Relaxed structures: I4/mmm K2MgH4(001) on F-43m GaAs(100)

2 cells of K2MgH4(001) on 2 of GaAs(100), with [110] along [001]; the film is strained by +0.2% and +0.2% in the plane and +0.1% along its normal. The learned potential PET-MAD placed the film on the substrate, for up to three pairs of terminations. DFT then relaxed up to 6 Å on each side of the interface, with the rest of the substrate held and the rest of the film rigid, and the same atoms of each slab alone.

The interface (16 As, 16 Ga, 24 H, 12 K and 6 Mg atoms), relaxed in r2SCAN+rVV10:
74
Lattice="3.9949 3.9949 0 -3.9949 3.9949 0 0 0 53.76" pbc="T T F"
Ga -3.994 3.994 6.716
As -0.006 2.286 6.811
As -0.003 5.702 6.81
Ga 1.994 1.995 8.318
Ga 1.993 5.991 8.317
As -2 3.992 9.766
As 1.999 3.991 9.764
Ga 0 0 11.173
Ga 0 3.995 11.173
As 0 1.998 12.585
As 0 5.992 12.585
Ga -1.998 1.998 13.998
Ga 1.998 1.998 13.998
As -1.998 3.995 15.41
As 1.997 3.995 15.41
Ga 0 0 16.823
Ga 0 3.995 16.823
As 0 1.998 18.235
As 0 5.992 18.235
Ga -1.998 1.998 19.648
Ga 1.998 1.998 19.648
As -1.998 3.995 21.06
As 1.997 3.995 21.06
Ga 0 0 22.473
Ga 0 3.995 22.465
As 0 2.003 23.874
As 0 5.986 23.875
Ga 1.996 1.998 25.288
Ga 1.996 5.991 25.288
As -2.248 3.994 26.772
As 2.244 3.994 26.775
Ga -0.003 3.993 27.459
H -0.005 3.989 29.229
K 1.987 1.991 29.58
K 1.988 5.989 29.58
H 3.983 3.988 29.837
H -0.012 2.049 31.681
H -1.953 3.989 31.694
H 1.93 3.989 31.695
Mg 3.982 3.988 31.664
H -0.013 5.928 31.683
Mg -0.012 3.989 31.843
K 1.985 1.991 33.632
K 1.985 5.986 33.632
H 3.982 3.989 33.654
H -0.013 3.988 33.776
H 1.981 1.992 36.427
H 1.981 5.987 36.427
K -0.017 3.99 36.477
K 3.978 3.99 36.477
H -0.017 1.992 38.427
Mg 1.981 1.992 38.427
H -2.014 3.99 38.427
H 1.981 3.99 38.427
H -0.017 5.987 38.427
Mg 1.981 5.987 38.427
H 1.981 1.992 40.428
K -0.017 3.99 40.378
K 3.978 3.99 40.378
H 1.981 5.987 40.428
H -0.019 3.989 43.125
H 3.976 3.989 43.125
K 1.975 1.989 43.193
K 1.975 5.984 43.193
H -0.016 1.991 45.104
H -2.017 3.991 45.104
Mg -0.02 3.988 45.12
H 1.978 3.991 45.104
Mg 3.975 3.988 45.12
H -0.016 5.986 45.104
K 1.977 1.987 47.056
H -0.023 3.984 47.098
H 3.972 3.984 47.098
K 1.977 5.981 47.056

The strained slab of I4/mmm K2MgH4(001) alone (24 H, 12 K and 6 Mg atoms), relaxed in r2SCAN+rVV10:
42
Lattice="3.9949 3.9949 0 -3.9949 3.9949 0 0 0 30.72" pbc="T T F"
K 1.969 1.996 6.736
H -0.028 3.992 6.692
H 3.969 3.993 6.697
K 1.971 5.989 6.743
H -0.026 1.998 8.691
H -2.022 3.997 8.691
Mg -0.025 3.996 8.672
H 1.971 3.997 8.688
Mg 3.971 3.997 8.674
H -0.023 5.995 8.69
K 1.97 1.996 10.601
K 1.973 5.994 10.595
H -0.024 3.995 10.666
H 3.967 3.995 10.665
H 1.974 1.993 13.356
K -0.024 3.99 13.406
K 3.971 3.99 13.406
H 1.974 5.988 13.356
H -0.024 1.993 15.357
Mg 1.974 1.993 15.357
H -2.021 3.99 15.357
H 1.974 3.99 15.357
H -0.024 5.988 15.357
Mg 1.974 5.988 15.357
K -0.024 3.99 17.308
K 3.971 3.99 17.308
H 1.974 1.993 17.358
H 1.974 5.988 17.358
K 1.969 1.99 20.122
H -0.025 3.99 20.055
H 3.97 3.99 20.055
K 1.969 5.985 20.122
H -0.023 1.992 22.034
H -2.024 3.992 22.034
Mg -0.027 3.988 22.049
H 1.971 3.992 22.034
Mg 3.968 3.988 22.049
H -0.023 5.987 22.034
K 1.97 1.987 23.985
H -0.029 3.985 24.028
H 3.966 3.985 24.028
K 1.97 5.982 23.985

The interface (16 As, 16 Ga, 24 H, 12 K and 6 Mg atoms), relaxed in r2SCAN+rVV10:
74
Lattice="3.9949 3.9949 0 -3.9949 3.9949 0 0 0 56" pbc="T T F"
As 0.002 5.972 6.877
Ga -1.498 5.989 8.663
Ga 1.494 5.989 8.669
As -1.999 3.994 9.989
As 1.998 3.991 9.99
Ga 0 0.022 11.422
Ga -0.001 3.974 11.421
As 0 1.998 12.837
As 0 5.992 12.837
Ga -1.998 1.998 14.249
Ga 1.998 1.998 14.249
As -1.998 3.995 15.662
As 1.997 3.995 15.662
Ga 0 0 17.074
Ga 0 3.995 17.074
As 0 1.998 18.487
As 0 5.992 18.487
Ga -1.998 1.998 19.899
Ga 1.998 1.998 19.899
As -1.998 3.995 21.312
As 1.997 3.995 21.312
Ga 0 0 22.724
Ga 0 3.995 22.724
As -0.002 1.999 24.144
As -0.002 5.991 24.128
Ga -2.007 2.01 25.551
Ga 2.003 2.008 25.552
As -2.105 4.01 27
As 2.123 4.012 26.99
Ga 0.015 3.635 28.044
Ga 0.005 7.482 28.672
H -1.542 2.015 29.837
As -0.009 2.022 29.841
K -2.004 4.039 31.552
K 2.038 3.972 31.565
H 0.027 5.948 31.872
H 0.025 0.061 33.718
H -1.908 1.995 33.74
H 1.959 1.996 33.739
Mg 0.032 5.978 33.701
H 0.026 3.93 33.769
Mg 0.023 2 33.939
K -1.973 3.99 35.682
K 2.026 3.987 35.683
H 0.028 5.995 35.704
H 0.025 1.982 35.857
K 0.04 1.988 38.537
H -1.957 3.986 38.487
H 2.038 3.986 38.487
K 0.04 5.983 38.537
H -1.957 1.988 40.488
H -3.955 3.986 40.488
Mg -1.957 3.986 40.488
H 0.04 3.986 40.488
Mg 2.038 3.986 40.488
H -1.957 5.983 40.488
K 0.04 1.988 42.438
K 0.04 5.983 42.438
H -1.957 3.986 42.488
H 2.038 3.986 42.488
H 0.038 1.988 45.185
H 0.038 5.983 45.185
K -1.963 3.983 45.253
K 2.032 3.983 45.253
H -1.96 1.99 47.164
Mg 0.037 1.986 47.18
H -3.954 3.985 47.164
H 0.041 3.985 47.164
H -1.96 5.985 47.164
Mg 0.037 5.981 47.18
K -1.961 3.98 49.116
K 2.034 3.98 49.116
H 0.034 1.983 49.159
H 0.034 5.978 49.159
